Relaxed surfaces of Y3Al (Cmcm)

Miller indices refer to the conventional cell with roughly a = 3.8 Å, b = 27.6 Å, c = 4.4 Å. A slab's termination, or an adsorbate's site, needn't be the most stable one. Unless it was free, the lattice is the bulk crystal's, which may come from another functional.

A (010) slab with Y4 beyond the crystal's formula (Al4Y16, net moment 0.1 μB), relaxed in r2SCAN:
20
Lattice="3.7745 0 0 0 9.0811 0 0 0 30.7417" pbc="T T F"
Y 0 1.537 7.735
Y 0 5.306 7.721
Y 1.887 7.974 9.065
Y 1.887 3.431 9.914
Y 0 0.892 11.334
Y 0 6.007 11.318
Y 1.887 3.435 13.504
Y 1.887 8.005 13.655
Al 0 5.72 14.551
Al 0 1.176 14.65
Al 0 3.453 16.091
Al 0 7.99 16.191
Y 1.887 5.705 17.087
Y 1.887 1.194 17.237
Y 0 3.737 19.408
Y 0 7.703 19.424
Y 1.887 1.198 20.827
Y 1.887 5.736 21.676
Y 0 3.092 23.007
Y 0 8.404 23.02

A (010) slab with Al3Y beyond the crystal's formula (Al8Y16), relaxed in r2SCAN:
24
Lattice="3.7745 0 0 0 9.0811 0 0 0 32.567" pbc="T T F"
Y 0 3.406 7.832
Y 0 7.947 7.832
Al 1.887 1.136 8.703
Al 1.887 5.677 8.703
Al 1.887 3.407 10.255
Al 1.887 7.947 10.255
Y 0 1.137 11.289
Y 0 5.678 11.289
Y 1.887 3.404 13.474
Y 1.887 7.945 13.474
Y 0 1.129 15.37
Y 0 5.67 15.37
Y 1.887 3.368 17.197
Y 1.887 7.908 17.197
Y 0 1.092 19.093
Y 0 5.633 19.093
Y 1.887 3.359 21.278
Y 1.887 7.9 21.278
Al 0 1.09 22.312
Al 0 5.63 22.312
Al 0 3.36 23.864
Al 0 7.901 23.864
Y 1.887 1.09 24.735
Y 1.887 5.631 24.735

A (010) slab with Y16 beyond the crystal's formula (Al8Y40, net moment 1.3 μB), relaxed in r2SCAN:
48
Lattice="3.7745 0 0 0 18.1622 0 0 0 34.5524" pbc="T T F"
Y 0 2.818 7.317
Y 0 8.471 7.346
Y 0 12.446 7.787
Y 0 17.084 7.78
Y 1.887 5.641 8.447
Y 1.887 1.153 9.675
Y 1.887 10.162 9.65
Y 1.887 14.815 9.71
Y 0 3.863 10.922
Y 0 7.456 10.908
Y 0 12.402 11.466
Y 0 17.159 11.556
Y 1.887 1.565 13.222
Y 1.887 9.791 13.158
Y 1.887 14.771 13.249
Y 1.887 5.626 13.41
Y 0 12.4 15.277
Y 0 17.135 15.367
Y 0 3.477 15.646
Y 0 7.828 15.571
Al 1.887 10.15 16.402
Al 1.887 14.767 16.366
Al 1.887 1.175 16.58
Al 1.887 5.671 16.71
Al 1.887 12.483 17.841
Al 1.887 16.976 17.978
Al 1.887 8.003 18.138
Al 1.887 3.388 18.193
Y 0 14.67 18.922
Y 0 10.325 18.962
Y 0 1.016 19.195
Y 0 5.758 19.275
Y 1.887 12.494 21.137
Y 1.887 3.377 21.307
Y 1.887 16.615 21.327
Y 1.887 8.392 21.389
Y 0 1.012 23.039
Y 0 5.79 23.008
Y 0 14.291 23.61
Y 0 10.698 23.662
Y 1.887 3.392 24.844
Y 1.887 7.962 24.896
Y 1.887 16.982 24.877
Y 1.887 12.55 26.108
Y 0 1.09 26.779
Y 0 5.718 26.797
Y 0 9.699 27.194
Y 0 15.384 27.257

A (010) slab with Al4 beyond the crystal's formula (Al16Y36, net moment 0.3 μB), relaxed in r2SCAN:
52
Lattice="3.7745 0 0 0 18.1622 0 0 0 36.9199" pbc="T T F"
Y 0 15.129 7.85
Y 0 0.858 7.851
Y 1.887 3.401 9.817
Y 1.887 12.583 9.822
Y 1.887 7.989 9.942
Y 1.887 17.074 10.002
Al 0 5.72 10.827
Al 0 10.26 10.827
Al 0 1.191 10.924
Al 0 14.794 10.924
Al 0 3.457 12.375
Al 0 7.992 12.382
Al 0 12.526 12.375
Al 0 17.069 12.522
Y 1.887 5.74 13.422
Y 1.887 10.248 13.426
Y 1.887 1.207 13.502
Y 1.887 14.77 13.501
Y 0 3.5 15.628
Y 0 7.974 15.627
Y 0 12.485 15.637
Y 0 17.077 15.683
Y 1.887 1.212 17.541
Y 1.887 5.729 17.551
Y 1.887 10.221 17.554
Y 1.887 14.769 17.553
Y 0 3.445 19.365
Y 0 7.937 19.369
Y 0 12.454 19.379
Y 0 17.058 19.367
Y 1.887 14.751 21.237
Y 1.887 1.18 21.283
Y 1.887 5.691 21.293
Y 1.887 10.165 21.292
Y 0 12.459 23.418
Y 0 17.058 23.418
Y 0 3.418 23.494
Y 0 7.926 23.498
Al 1.887 14.759 24.398
Al 1.887 1.14 24.545
Al 1.887 5.674 24.538
Al 1.887 10.208 24.544
Al 1.887 12.475 25.996
Al 1.887 17.034 25.996
Al 1.887 3.406 26.093
Al 1.887 7.945 26.093
Y 0 14.754 26.918
Y 0 5.677 26.978
Y 0 1.083 27.098
Y 0 10.265 27.103
Y 1.887 12.808 29.069
Y 1.887 16.699 29.07

A (010) slab with Y4 beyond the crystal's formula (Al8Y28, net moment 0.1 μB), relaxed in r2SCAN:
36
Lattice="3.7745 0 0 0 18.1622 0 0 0 30.7417" pbc="T T F"
Y 0 0.842 7.837
Y 0 15.126 7.85
Y 1.887 3.652 8.999
Y 1.887 12.321 8.996
Y 1.887 7.987 9.736
Y 1.887 17.062 10.006
Y 0 1.598 11.262
Y 0 14.365 11.294
Y 0 5.471 11.405
Y 0 10.511 11.393
Y 1.887 7.977 13.439
Y 1.887 17.038 13.508
Y 1.887 3.472 13.67
Y 1.887 12.538 13.703
Al 0 1.19 14.513
Al 0 10.236 14.56
Al 0 5.737 14.651
Al 0 14.787 14.665
Al 0 7.973 16.091
Al 0 17.085 16.077
Al 0 3.473 16.181
Al 0 12.52 16.228
Y 1.887 1.171 17.039
Y 1.887 10.238 17.072
Y 1.887 14.834 17.234
Y 1.887 5.733 17.303
Y 0 3.199 19.349
Y 0 8.239 19.337
Y 0 17.507 19.448
Y 0 12.112 19.48
Y 1.887 14.81 20.736
Y 1.887 5.723 21.006
Y 1.887 1.388 21.746
Y 1.887 10.058 21.743
Y 0 12.868 22.904
Y 0 16.746 22.891

A (010) slab with Y6 beyond the crystal's formula (Al8Y30, net moment 2 μB), relaxed in r2SCAN:
38
Lattice="3.7745 0 0 0 18.1622 0 0 0 30.7417" pbc="T T F"
Y 0 0.936 7.785
Y 0 10.302 7.777
Y 0 15.093 7.88
Y 1.887 3.677 8.952
Y 1.887 7.722 9.362
Y 1.887 12.605 9.62
Y 1.887 17.237 9.939
Y 0 10.082 11.23
Y 0 1.68 11.318
Y 0 5.373 11.426
Y 0 14.823 11.437
Y 1.887 12.508 13.444
Y 1.887 7.876 13.464
Y 1.887 17.199 13.559
Y 1.887 3.453 13.781
Al 0 10.196 14.435
Al 0 14.82 14.601
Al 0 1.227 14.73
Al 0 5.71 14.683
Al 0 12.483 16.012
Al 0 8 16.058
Al 0 17.052 16.141
Al 0 3.514 16.306
Y 1.887 10.256 16.961
Y 1.887 14.673 17.182
Y 1.887 1.201 17.298
Y 1.887 5.834 17.278
Y 0 8.337 19.316
Y 0 17.048 19.305
Y 0 12.03 19.424
Y 0 3.627 19.512
Y 1.887 14.635 20.802
Y 1.887 1.105 21.122
Y 1.887 5.988 21.38
Y 1.887 10.033 21.79
Y 0 16.779 22.862
Y 0 3.407 22.965
Y 0 12.774 22.956

A (010) slab with Y14 beyond the crystal's formula (Al8Y38, net moment 5.9 μB), relaxed in r2SCAN:
46
Lattice="3.7745 0 0 0 18.1622 0 0 0 34.5524" pbc="T T F"
Y 0 3.088 7.509
Y 0 12.861 7.811
Y 0 17.294 7.782
Y 1.887 5.95 8.704
Y 1.887 10.113 9.397
Y 1.887 1.248 9.769
Y 1.887 15.053 9.765
Y 0 3.906 10.902
Y 0 7.535 11.291
Y 0 12.461 11.283
Y 0 17.24 11.695
Y 1.887 10.028 13.052
Y 1.887 1.628 13.299
Y 1.887 14.767 13.295
Y 1.887 5.37 13.441
Y 0 7.839 15.342
Y 0 12.452 15.306
Y 0 17.157 15.444
Y 0 3.394 15.748
Al 1.887 10.161 16.287
Al 1.887 14.783 16.478
Al 1.887 5.662 16.614
Al 1.887 1.162 16.68
Al 1.887 7.96 17.938
Al 1.887 12.46 17.873
Al 1.887 17 18.074
Al 1.887 3.461 18.266
Y 0 10.227 18.804
Y 0 14.627 19.109
Y 0 1.169 19.246
Y 0 5.783 19.211
Y 1.887 8.251 21.112
Y 1.887 11.994 21.253
Y 1.887 17.017 21.257
Y 1.887 3.593 21.5
Y 0 14.544 22.858
Y 0 1.16 23.269
Y 0 6.087 23.261
Y 0 9.716 23.65
Y 1.887 12.373 24.784
Y 1.887 16.731 24.788
Y 1.887 3.508 25.155
Y 1.887 7.671 25.849
Y 0 0.76 26.741
Y 0 14.49 26.77
Y 0 10.534 27.043

A (010) slab with Y10 beyond the crystal's formula (Al8Y34, net moment 1.5 μB), relaxed in r2SCAN:
42
Lattice="3.7745 0 0 0 18.1622 0 0 0 34.5524" pbc="T T F"
Y 0 17.053 7.711
Y 1.887 14.444 9.367
Y 1.887 1.387 9.498
Y 1.887 10.527 9.636
Y 1.887 5.354 9.658
Y 0 16.943 10.98
Y 0 7.946 11.117
Y 0 12.572 11.725
Y 0 3.342 11.763
Y 1.887 5.85 13.234
Y 1.887 10.04 13.238
Y 1.887 0.823 13.257
Y 1.887 15.056 13.259
Y 0 3.369 15.409
Y 0 12.502 15.382
Y 0 7.95 15.505
Y 0 17.039 15.586
Al 1.887 5.669 16.485
Al 1.887 10.22 16.53
Al 1.887 14.757 16.454
Al 1.887 1.131 16.568
Al 1.887 3.402 18.023
Al 1.887 12.49 17.984
Al 1.887 7.952 18.068
Al 1.887 17.026 18.099
Y 0 5.671 19.047
Y 0 14.745 18.966
Y 0 10.253 19.144
Y 0 1.119 19.17
Y 1.887 3.582 21.314
Y 1.887 7.771 21.318
Y 1.887 12.798 21.296
Y 1.887 16.728 21.293
Y 0 1.049 22.827
Y 0 10.28 22.79
Y 0 5.675 23.436
Y 0 14.841 23.572
Y 1.887 3.094 24.916
Y 1.887 8.268 24.895
Y 1.887 12.235 25.055
Y 1.887 17.34 25.185
Y 0 14.731 26.842

A (010) slab with Y18 beyond the crystal's formula (Al8Y42, net moment 10.5 μB), relaxed in r2SCAN:
50
Lattice="3.7745 0 0 0 18.1622 0 0 0 38.9053" pbc="T T F"
Y 0 0.873 7.907
Y 0 15.249 8.204
Y 1.887 3.346 9.569
Y 1.887 12.738 9.869
Y 1.887 17.375 10.155
Y 0 6.245 10.957
Y 0 10.016 11.686
Y 0 14.981 11.791
Y 0 1.504 11.887
Y 1.887 4.069 13.073
Y 1.887 12.455 13.441
Y 1.887 7.614 13.613
Y 1.887 17.294 13.778
Y 0 10.116 15.285
Y 0 1.693 15.434
Y 0 14.788 15.419
Y 0 5.383 15.633
Y 1.887 7.887 17.532
Y 1.887 12.514 17.504
Y 1.887 17.197 17.6
Y 1.887 3.424 17.919
Al 0 10.217 18.48
Al 0 14.835 18.652
Al 0 1.192 18.843
Al 0 5.703 18.794
Al 0 8.007 20.111
Al 0 12.518 20.062
Al 0 17.037 20.254
Al 0 3.492 20.425
Y 1.887 10.286 20.986
Y 1.887 14.675 21.305
Y 1.887 1.195 21.401
Y 1.887 5.823 21.374
Y 0 8.326 23.272
Y 0 12.017 23.471
Y 0 17.084 23.487
Y 0 3.594 23.62
Y 1.887 14.578 25.128
Y 1.887 6.096 25.292
Y 1.887 1.255 25.464
Y 1.887 9.64 25.832
Y 0 12.206 27.018
Y 0 16.891 27.115
Y 0 3.693 27.219
Y 0 7.465 27.948
Y 1.887 14.497 28.75
Y 1.887 0.972 29.036
Y 1.887 10.364 29.336
Y 0 16.623 30.701
Y 0 12.837 30.999

A (010) slab with Y20 beyond the crystal's formula (Al8Y44, net moment 0.6 μB), relaxed in r2SCAN:
52
Lattice="3.7745 0 0 0 18.1622 0 0 0 38.9053" pbc="T T F"
Y 0 15.317 7.85
Y 0 1.037 8.165
Y 1.887 12.485 8.808
Y 1.887 3.682 9.664
Y 1.887 8.216 9.655
Y 1.887 17.05 10.112
Y 0 10.742 11.19
Y 0 14.323 11.412
Y 0 1.427 11.691
Y 0 5.936 11.727
Y 1.887 8.515 13.186
Y 1.887 16.826 13.515
Y 1.887 3.668 13.662
Y 1.887 12.185 13.727
Y 0 1.111 15.324
Y 0 6.188 15.342
Y 0 14.65 15.471
Y 0 10.021 15.728
Y 1.887 3.51 17.411
Y 1.887 17.017 17.557
Y 1.887 12.458 17.702
Y 1.887 8.055 17.852
Al 0 1.171 18.546
Al 0 5.739 18.543
Al 0 14.768 18.735
Al 0 10.275 18.919
Al 0 3.435 19.986
Al 0 17.104 20.171
Al 0 7.971 20.363
Al 0 12.539 20.36
Y 1.887 5.655 21.053
Y 1.887 1.252 21.203
Y 1.887 14.855 21.348
Y 1.887 10.2 21.494
Y 0 3.689 23.177
Y 0 17.222 23.435
Y 0 7.522 23.563
Y 0 12.598 23.581
Y 1.887 1.525 25.178
Y 1.887 10.041 25.243
Y 1.887 15.046 25.391
Y 1.887 5.195 25.719
Y 0 7.773 27.178
Y 0 12.282 27.214
Y 0 17.549 27.493
Y 0 2.968 27.715
Y 1.887 14.822 28.793
Y 1.887 10.028 29.241
Y 1.887 5.494 29.25
Y 1.887 1.225 30.097
Y 0 12.673 30.74
Y 0 16.555 31.055

A (010) slab with Y22 beyond the crystal's formula (Al8Y46, net moment 7 μB), relaxed in r2SCAN:
54
Lattice="3.7745 0 0 0 18.1622 0 0 0 38.9053" pbc="T T F"
Y 0 15.491 7.345
Y 0 10.752 7.694
Y 0 1.039 8.087
Y 1.887 13.249 9.275
Y 1.887 8.201 9.433
Y 1.887 3.674 9.648
Y 1.887 16.816 9.914
Y 0 10.76 11.093
Y 0 1.343 11.636
Y 0 5.929 11.682
Y 0 14.432 11.943
Y 1.887 8.491 13.122
Y 1.887 16.961 13.478
Y 1.887 3.627 13.596
Y 1.887 12.149 13.893
Y 0 1.132 15.325
Y 0 6.161 15.311
Y 0 14.733 15.484
Y 0 9.894 15.719
Y 1.887 3.503 17.412
Y 1.887 17.04 17.586
Y 1.887 12.452 17.702
Y 1.887 8.012 17.871
Al 0 5.713 18.529
Al 0 1.189 18.575
Al 0 14.774 18.73
Al 0 10.259 18.897
Al 0 3.451 20.009
Al 0 17.098 20.175
Al 0 12.521 20.33
Al 0 7.997 20.376
Y 1.887 5.698 21.034
Y 1.887 1.258 21.204
Y 1.887 14.832 21.319
Y 1.887 10.207 21.493
Y 0 3.816 23.186
Y 0 17.139 23.422
Y 0 7.549 23.594
Y 0 12.578 23.58
Y 1.887 1.56 25.013
Y 1.887 10.083 25.309
Y 1.887 14.911 25.427
Y 1.887 5.218 25.784
Y 0 17.44 26.962
Y 0 7.781 27.223
Y 0 12.367 27.27
Y 0 2.95 27.812
Y 1.887 15.056 28.991
Y 1.887 10.036 29.258
Y 1.887 5.509 29.472
Y 1.887 0.46 29.63
Y 0 12.67 30.819
Y 0 2.958 31.211
Y 0 16.381 31.56

A (010) slab with Y18 beyond the crystal's formula (Al8Y42, net moment 6.3 μB), relaxed in r2SCAN:
50
Lattice="3.7745 0 0 0 18.1622 0 0 0 38.9053" pbc="T T F"
Y 0 14.977 7.649
Y 1.887 17.7 9.041
Y 1.887 12.601 9.512
Y 1.887 3.428 9.903
Y 1.887 8.161 9.932
Y 0 15.314 10.952
Y 0 0.935 11.703
Y 0 5.88 11.826
Y 0 10.425 11.793
Y 1.887 13.043 13.119
Y 1.887 3.413 13.425
Y 1.887 8.186 13.705
Y 1.887 16.713 13.7
Y 0 1.103 15.325
Y 0 5.713 15.425
Y 0 10.705 15.393
Y 0 14.454 15.645
Y 1.887 3.457 17.543
Y 1.887 16.97 17.53
Y 1.887 8.083 17.583
Y 1.887 12.513 17.886
Al 0 1.152 18.506
Al 0 5.753 18.669
Al 0 10.265 18.793
Al 0 14.781 18.796
Al 0 3.445 20.112
Al 0 17.091 20.109
Al 0 7.957 20.236
Al 0 12.558 20.399
Y 1.887 1.197 21.019
Y 1.887 5.627 21.323
Y 1.887 10.253 21.362
Y 1.887 14.902 21.375
Y 0 17.418 23.26
Y 0 3.005 23.512
Y 0 7.996 23.48
Y 0 12.606 23.581
Y 1.887 5.524 25.2
Y 1.887 15.159 25.206
Y 1.887 10.296 25.48
Y 1.887 0.667 25.786
Y 0 3.285 27.112
Y 0 7.83 27.079
Y 0 12.775 27.203
Y 0 16.558 27.953
Y 1.887 5.549 28.974
Y 1.887 10.282 29.002
Y 1.887 1.108 29.393
Y 1.887 14.172 29.865
Y 0 16.895 31.257

A (010) slab with Y26 beyond the crystal's formula (Al8Y50, net moment 2 μB), relaxed in r2SCAN:
58
Lattice="3.7745 0 0 0 18.1622 0 0 0 46.1911" pbc="T T F"
Y 0 17.417 9.391
Y 0 2.138 10.939
Y 0 14.454 11.137
Y 0 5.819 11.71
Y 0 10.337 11.651
Y 1.887 17.483 12.333
Y 1.887 12.659 13.435
Y 1.887 3.387 13.546
Y 1.887 8.072 13.589
Y 0 15.354 14.67
Y 0 0.792 15.255
Y 0 10.394 15.322
Y 0 5.763 15.401
Y 1.887 12.981 16.832
Y 1.887 3.278 17.103
Y 1.887 8.122 17.32
Y 1.887 16.619 17.321
Y 0 0.962 18.935
Y 0 5.645 19.041
Y 0 10.638 19.045
Y 0 14.389 19.336
Y 1.887 3.356 21.149
Y 1.887 8.016 21.231
Y 1.887 16.89 21.18
Y 1.887 12.404 21.546
Al 0 1.063 22.134
Al 0 5.671 22.294
Al 0 14.692 22.441
Al 0 10.173 22.476
Al 0 3.361 23.715
Al 0 17.004 23.75
Al 0 7.863 23.897
Al 0 12.47 24.057
Y 1.887 1.129 24.645
Y 1.887 5.517 24.96
Y 1.887 10.177 25.042
Y 1.887 14.806 25.011
Y 0 17.307 26.856
Y 0 2.895 27.146
Y 0 7.889 27.15
Y 0 12.572 27.256
Y 1.887 5.412 28.871
Y 1.887 15.077 28.87
Y 1.887 10.256 29.088
Y 1.887 0.553 29.359
Y 0 7.771 30.79
Y 0 3.14 30.869
Y 0 12.742 30.936
Y 0 16.341 31.521
Y 1.887 5.462 32.602
Y 1.887 10.147 32.645
Y 1.887 0.875 32.756
Y 1.887 14.213 33.858
Y 0 3.197 34.54
Y 0 7.715 34.481
Y 0 17.242 35.054
Y 0 11.396 35.252
Y 0 14.279 36.8
